Relaxed structures: R-3m Bi4Se3(0001) on Cc Cu2SiS3(010)

7 cells of Bi4Se3(0001) on 3 of Cu2SiS3(010), with [10-10] along [101]; the film is strained by +2.0% and −0.8% in the plane and −0.8% along its normal. The learned potential PET-MAD placed the film on the substrate, for up to three pairs of terminations. DFT then relaxed up to 6 Å on each side of the interface, with the rest of the substrate held and the rest of the film rigid, and the same atoms of each slab alone.

The interface (28 Bi, 48 Cu, 72 S, 21 Se and 24 Si atoms), relaxed in r2SCAN+rVV10:
193
Lattice="4.2906 5.9656 0 -14.5086 5.9656 0 0 0 48" pbc="T T F"
S 0.128 2.326 6.857
S -8.114 8.292 6.857
S -1.847 8.292 6.857
S -10.439 5.192 6.99
S -4.173 5.192 6.99
S 2.093 5.192 6.99
Cu -0.395 0.334 7.736
Si -4.512 3.282 7.705
Si 1.754 3.282 7.705
Cu -8.637 6.299 7.736
Cu -2.371 6.299 7.736
Si -6.488 9.248 7.705
Cu -7.054 2.967 8.839
Cu -0.787 2.967 8.839
Cu -9.03 8.933 8.839
S -3.074 2.322 8.875
S -11.316 8.287 8.875
S -5.05 8.287 8.875
Cu -11.313 5.957 8.965
Cu -5.047 5.957 8.965
Cu 1.22 5.957 8.965
S -7.241 5.27 9.141
S -0.974 5.27 9.141
S -9.216 11.236 9.141
Cu -4.102 2.993 10.78
Si -14.412 6.096 10.831
Si -8.145 6.096 10.831
Si -1.879 6.096 10.831
Cu -12.345 8.959 10.78
Cu -6.078 8.959 10.78
S 0.008 2.228 10.867
S -10.24 5.309 10.937
S -3.974 5.309 10.937
S 2.293 5.309 10.937
S -8.235 8.194 10.867
S -1.968 8.194 10.867
S -7.11 5.3 12.626
S -0.844 5.3 12.626
S -9.086 11.265 12.626
S -3.135 2.234 12.719
Si -11.29 6.106 12.724
Si -5.024 6.106 12.724
Si 1.243 6.106 12.724
S -11.377 8.199 12.719
S -5.111 8.199 12.719
Cu -7.253 2.99 12.755
Cu -0.987 2.99 12.755
Cu -9.229 8.956 12.755
S -10.402 5.275 14.43
S -4.135 5.275 14.43
S 2.131 5.275 14.43
Cu -0.013 0.014 14.496
Cu -8.255 5.98 14.496
Cu -1.989 5.98 14.496
Cu -4.134 2.997 14.611
Cu 2.132 2.997 14.611
Cu -6.11 8.963 14.611
S -0.014 2.292 14.677
S -8.257 8.258 14.677
S -1.99 8.258 14.677
Si -7.169 3.124 16.383
Si -0.903 3.124 16.383
S -7.256 5.216 16.388
S -0.99 5.216 16.388
Cu -11.374 5.973 16.352
Cu -5.108 5.973 16.352
Cu 1.159 5.973 16.352
Si -9.145 9.089 16.383
S -9.232 11.182 16.388
S -2.989 2.317 16.481
S -11.231 8.283 16.481
S -4.965 8.283 16.481
S 0.144 2.317 18.159
S -8.098 8.283 18.159
S -1.832 8.283 18.159
Cu 0.001 0.007 18.289
Si -4.036 3.124 18.257
Si 2.231 3.124 18.257
S -10.389 5.216 18.252
S -4.123 5.216 18.252
S 2.143 5.216 18.252
Cu -8.241 5.973 18.289
Cu -1.975 5.973 18.289
Si -6.012 9.089 18.257
S -3.147 2.292 19.963
Cu -7.267 2.997 20.03
Cu -1.001 2.997 20.03
S -11.39 8.258 19.963
S -5.123 8.258 19.963
Cu -9.243 8.963 20.03
Cu -11.388 5.98 20.144
Cu -5.122 5.98 20.144
Cu 1.145 5.98 20.144
S -7.269 5.275 20.211
S -1.002 5.275 20.211
S -9.244 11.241 20.211
Si 0.085 0.141 21.916
S -0.002 2.234 21.921
Cu -4.12 2.99 21.885
Cu 2.146 2.99 21.885
Si -8.157 6.106 21.916
Si -1.891 6.106 21.916
S -8.244 8.199 21.921
S -1.978 8.199 21.921
Cu -6.096 8.956 21.885
S -10.243 5.3 22.015
S -3.977 5.3 22.015
S 2.289 5.3 22.015
S -7.109 5.286 23.699
S -0.852 5.324 23.725
S -9.093 11.272 23.691
S -3.116 2.25 23.787
Cu -0.964 2.997 23.844
Si -11.291 6.093 23.781
Si -5.016 6.1 23.801
Si 1.242 6.12 23.782
S -11.384 8.187 23.754
S -5.089 8.195 23.769
Cu -9.239 8.968 23.825
Cu -2.927 8.917 23.897
S -10.422 5.233 25.478
S -4.12 5.267 25.505
S 2.184 5.328 25.485
Cu 0.056 0.154 25.589
Cu -8.268 5.962 25.573
S 0.136 2.399 25.739
Cu -4.139 2.979 25.693
Cu -1.972 6.048 25.653
S -8.262 8.234 25.731
Cu -6.1 8.921 25.666
Cu -12.125 9.024 25.787
S -2.001 8.308 25.902
Si -9.794 9.209 26.75
Cu -11.758 6.104 27.043
Cu -5.477 6.258 26.981
Cu 0.867 6.292 27.03
Si -0.989 3.122 27.388
Si -7.48 3.186 27.465
S -9.413 11.115 27.53
S -2.973 2.437 27.568
S -1.018 5.229 27.561
S -7.408 5.297 27.56
S -5.143 8.367 27.627
S -11.346 8.188 27.731
Bi 0.094 2.352 30.085
Bi -3.423 4.904 30.083
Bi -10.762 5.677 30.152
Bi -7.024 7.43 30.238
Bi -7.173 3.064 30.324
Bi 0.584 6.528 30.267
Bi -10.446 9.907 30.437
Bi -13.239 6.078 31.842
Bi -2.336 2.695 31.85
Bi -5.813 5.228 31.897
Bi -1.9 6.721 31.949
Bi -5.471 9.386 31.881
Bi 1.528 4.258 31.982
Bi -9.408 7.61 32.067
Se -4.764 2.944 34.476
Se -0.865 4.649 34.491
Se -8.296 5.492 34.493
Se 3.046 6.341 34.471
Se -4.397 7.193 34.478
Se -11.844 8.049 34.503
Se -7.921 9.786 34.455
Bi 0.209 2.393 35.985
Bi -7.235 3.245 35.985
Bi -3.323 4.949 35.985
Bi -10.767 5.801 35.985
Bi 0.588 6.654 35.985
Bi -6.855 7.506 35.985
Bi -10.388 10.063 35.985
Se -2.26 2.697 37.793
Se 1.651 4.402 37.793
Se -5.793 5.254 37.793
Se -13.237 6.106 37.793
Se -1.881 6.958 37.793
Se -9.325 7.811 37.793
Se -5.414 9.515 37.793
Bi -4.733 3.001 39.675
Bi -0.822 4.706 39.675
Bi -8.266 5.558 39.675
Bi 3.09 6.41 39.675
Bi -4.354 7.262 39.675
Bi -11.798 8.114 39.675
Bi -7.887 9.819 39.675
Se 0.239 2.446 41.121
Se -7.205 3.298 41.121
Se -3.293 5.002 41.121
Se -10.737 5.855 41.121
Se 0.618 6.707 41.121
Se -6.825 7.559 41.121
Se -10.358 10.116 41.121

The strained slab of R-3m Bi4Se3(0001) alone (28 Bi and 21 Se atoms), relaxed in r2SCAN+rVV10:
49
Lattice="4.2906 5.9656 0 -14.5086 5.9656 0 0 0 24" pbc="T T F"
Bi 0.141 2.281 6.588
Bi -7.303 3.134 6.588
Bi -3.392 4.838 6.588
Bi -10.835 5.69 6.588
Bi 0.52 6.542 6.588
Bi -6.924 7.394 6.588
Bi -10.457 9.951 6.588
Bi -2.328 2.586 8.287
Bi 1.583 4.291 8.287
Bi -5.861 5.143 8.287
Bi -13.304 5.995 8.287
Bi -1.949 6.848 8.287
Bi -9.393 7.7 8.287
Bi -5.481 9.404 8.287
Se -4.78 2.926 10.821
Se -0.869 4.63 10.821
Se -8.313 5.482 10.821
Se 3.042 6.335 10.821
Se -4.401 7.187 10.821
Se -11.845 8.039 10.821
Se -7.934 9.744 10.821
Bi 0.196 2.376 12.323
Bi -7.248 3.229 12.323
Bi -3.336 4.933 12.323
Bi -10.78 5.785 12.323
Bi 0.575 6.638 12.323
Bi -6.869 7.49 12.323
Bi -10.401 10.046 12.323
Se -2.273 2.681 14.132
Se 1.638 4.385 14.132
Se -5.806 5.238 14.132
Se -13.25 6.09 14.132
Se -1.894 6.942 14.132
Se -9.338 7.794 14.132
Se -5.427 9.499 14.132
Bi -4.747 2.985 16.013
Bi -0.835 4.689 16.013
Bi -8.279 5.542 16.013
Bi 3.076 6.394 16.013
Bi -4.367 7.246 16.013
Bi -11.811 8.098 16.013
Bi -7.9 9.803 16.013
Se 0.226 2.43 17.459
Se -7.218 3.282 17.459
Se -3.306 4.986 17.459
Se -10.75 5.838 17.459
Se 0.605 6.691 17.459
Se -6.839 7.543 17.459
Se -10.371 10.1 17.459

The interface (28 Bi, 48 Cu, 72 S, 21 Se and 24 Si atoms), relaxed in r2SCAN+rVV10:
193
Lattice="4.2906 5.9656 0 -14.5086 5.9656 0 0 0 48" pbc="T T F"
S 0.128 2.326 6.688
S -8.114 8.292 6.688
S -1.847 8.292 6.688
S -10.439 5.192 6.82
S -4.173 5.192 6.82
S 2.093 5.192 6.82
Si -4.512 3.282 7.535
Si 1.754 3.282 7.535
Si -6.488 9.248 7.535
Cu -0.395 0.334 7.567
Cu -8.637 6.299 7.567
Cu -2.371 6.299 7.567
S -3.074 2.322 8.705
Cu -7.054 2.967 8.67
Cu -0.787 2.967 8.67
S -11.316 8.287 8.705
S -5.05 8.287 8.705
Cu -9.03 8.933 8.67
Cu -11.313 5.957 8.796
Cu -5.047 5.957 8.796
Cu 1.22 5.957 8.796
S -7.241 5.27 8.972
S -0.974 5.27 8.972
S -9.216 11.236 8.972
Cu -4.102 2.993 10.611
Cu -12.345 8.959 10.611
Cu -6.078 8.959 10.611
S 0.008 2.228 10.698
Si -14.412 6.096 10.662
Si -8.145 6.096 10.662
Si -1.879 6.096 10.662
S -8.235 8.194 10.698
S -1.968 8.194 10.698
S -10.24 5.309 10.768
S -3.974 5.309 10.768
S 2.293 5.309 10.768
S -3.135 2.234 12.55
S -7.11 5.3 12.456
S -0.844 5.3 12.456
S -11.377 8.199 12.55
S -5.111 8.199 12.55
S -9.086 11.265 12.456
Cu -7.253 2.99 12.586
Cu -0.987 2.99 12.586
Si -11.29 6.106 12.555
Si -5.024 6.106 12.555
Si 1.243 6.106 12.555
Cu -9.229 8.956 12.586
Cu -0.013 0.014 14.327
S -10.402 5.275 14.26
S -4.135 5.275 14.26
S 2.131 5.275 14.26
Cu -8.255 5.98 14.327
Cu -1.989 5.98 14.327
Cu -4.134 2.997 14.441
Cu 2.132 2.997 14.441
Cu -6.11 8.963 14.441
S -0.014 2.292 14.508
S -8.257 8.258 14.508
S -1.99 8.258 14.508
Si -7.169 3.124 16.213
Si -0.903 3.124 16.213
S -7.256 5.216 16.218
S -0.99 5.216 16.218
Cu -11.374 5.973 16.182
Cu -5.108 5.973 16.182
Cu 1.159 5.973 16.182
Si -9.145 9.089 16.213
S -9.232 11.182 16.218
S -2.989 2.317 16.312
S -11.231 8.283 16.312
S -4.965 8.283 16.312
S 0.144 2.317 17.99
S -8.098 8.283 17.99
S -1.832 8.283 17.99
Cu 0.001 0.007 18.119
Si -4.036 3.124 18.088
Si 2.231 3.124 18.088
S -10.389 5.216 18.083
S -4.123 5.216 18.083
S 2.143 5.216 18.083
Cu -8.241 5.973 18.119
Cu -1.975 5.973 18.119
Si -6.012 9.089 18.088
S -3.147 2.292 19.794
S -11.39 8.258 19.794
S -5.123 8.258 19.794
Cu -7.267 2.997 19.86
Cu -1.001 2.997 19.86
Cu -9.243 8.963 19.86
S -7.269 5.275 20.041
S -1.002 5.275 20.041
Cu -11.388 5.98 19.975
Cu -5.122 5.98 19.975
Cu 1.145 5.98 19.975
S -9.244 11.241 20.041
Si 0.085 0.141 21.747
Cu -4.12 2.99 21.715
Cu 2.146 2.99 21.715
Si -8.157 6.106 21.747
Si -1.891 6.106 21.747
Cu -6.096 8.956 21.715
S -0.002 2.234 21.752
S -10.243 5.3 21.845
S -3.977 5.3 21.845
S 2.289 5.3 21.845
S -8.244 8.199 21.752
S -1.978 8.199 21.752
S -7.107 5.308 23.537
S -0.843 5.312 23.537
S -9.086 11.266 23.531
S -3.127 2.235 23.604
Si -11.283 6.095 23.622
Si -5.013 6.106 23.621
Si 1.251 6.104 23.618
S -11.374 8.191 23.598
S -5.099 8.202 23.607
Cu -7.228 2.973 23.711
Cu -0.969 2.982 23.699
Cu -9.217 8.941 23.697
S -10.405 5.25 25.324
S -4.106 5.302 25.331
S 2.152 5.283 25.319
Cu -8.228 5.93 25.525
Cu -14.472 6 25.484
Cu -1.928 6.016 25.505
S 0.096 2.325 25.593
Cu -3.871 3.031 25.648
S -8.205 8.244 25.608
S -1.861 8.313 25.617
Cu -5.98 8.927 25.608
Cu -12.146 8.976 25.631
Si -1.385 3.272 26.732
Si -9.69 9.212 26.725
Si -7.602 3.309 26.78
Cu -11.781 6.196 26.814
Cu 0.781 6.235 26.803
Cu -5.467 6.308 26.796
S -9.356 11.138 27.449
S -7.297 5.237 27.489
S -1.068 5.192 27.463
S -3.003 2.295 27.598
S -11.313 8.233 27.588
S -4.995 8.345 27.568
Se 0.335 2.078 30.345
Se -10.64 5.482 30.341
Se -7.046 2.897 30.387
Se -3.231 4.656 30.386
Se 0.745 6.32 30.42
Se -6.742 7.218 30.409
Se -10.234 9.747 30.489
Bi -0.71 4.335 31.829
Bi -8.166 5.207 31.812
Bi -11.69 7.739 31.839
Bi -4.622 2.655 31.862
Bi 3.208 6.067 31.875
Bi -4.228 6.891 31.855
Bi -7.754 9.471 31.885
Se -2.15 2.32 33.739
Se 1.73 4.017 33.708
Se -5.706 4.874 33.714
Se -13.139 5.735 33.748
Se -1.795 6.569 33.719
Se -9.23 7.407 33.703
Se -5.304 9.147 33.741
Bi 0.303 2.016 35.556
Bi -3.23 4.573 35.556
Bi -10.674 5.425 35.556
Bi 0.682 6.277 35.556
Bi -6.762 7.129 35.556
Bi -2.851 8.834 35.556
Bi -10.294 9.686 35.556
Se -4.673 2.561 37.043
Se -0.762 4.266 37.043
Se -8.206 5.118 37.043
Se 3.15 5.97 37.043
Se -4.294 6.823 37.043
Se -11.738 7.675 37.043
Se -7.826 9.379 37.043
Bi -2.219 2.23 39.603
Bi 1.692 3.935 39.603
Bi -5.751 4.787 39.603
Bi -13.195 5.639 39.603
Bi -1.84 6.492 39.603
Bi -9.284 7.344 39.603
Bi -5.372 9.048 39.603
Bi 0.25 1.925 41.335
Bi -3.282 4.482 41.335
Bi -10.726 5.334 41.335
Bi 0.629 6.186 41.335
Bi -6.815 7.039 41.335
Bi -2.903 8.743 41.335
Bi -10.347 9.595 41.335

The strained slab of R-3m Bi4Se3(0001) alone (28 Bi and 21 Se atoms), relaxed in r2SCAN+rVV10:
49
Lattice="4.2906 5.9656 0 -14.5086 5.9656 0 0 0 24" pbc="T T F"
Se 0.342 2.073 6.542
Se -7.102 2.925 6.542
Se -3.19 4.63 6.542
Se -10.634 5.482 6.542
Se 0.721 6.334 6.542
Se -6.723 7.186 6.542
Se -10.255 9.743 6.542
Bi -4.626 2.632 7.987
Bi -0.715 4.336 7.987
Bi -8.158 5.189 7.987
Bi 3.197 6.041 7.987
Bi -4.247 6.893 7.987
Bi -11.691 7.745 7.987
Bi -7.779 9.45 7.987
Se -2.162 2.32 9.871
Se 1.75 4.024 9.871
Se -5.694 4.877 9.871
Se -13.138 5.729 9.871
Se -1.783 6.581 9.871
Se -9.226 7.433 9.871
Se -5.315 9.138 9.871
Bi 0.309 2.02 11.679
Bi -3.223 4.577 11.679
Bi -10.667 5.429 11.679
Bi 0.689 6.281 11.679
Bi -6.755 7.133 11.679
Bi -2.844 8.838 11.679
Bi -10.288 9.69 11.679
Se -4.666 2.565 13.166
Se -0.755 4.27 13.166
Se -8.199 5.122 13.166
Se 3.157 5.974 13.166
Se -4.287 6.827 13.166
Se -11.731 7.679 13.166
Se -7.82 9.383 13.166
Bi -2.212 2.234 15.725
Bi 1.699 3.939 15.725
Bi -5.745 4.791 15.725
Bi -13.189 5.643 15.725
Bi -1.833 6.496 15.725
Bi -9.277 7.348 15.725
Bi -5.365 9.052 15.725
Bi 0.257 1.929 17.458
Bi -3.276 4.486 17.458
Bi -10.72 5.338 17.458
Bi 0.636 6.19 17.458
Bi -6.808 7.043 17.458
Bi -2.896 8.747 17.458
Bi -10.34 9.599 17.458
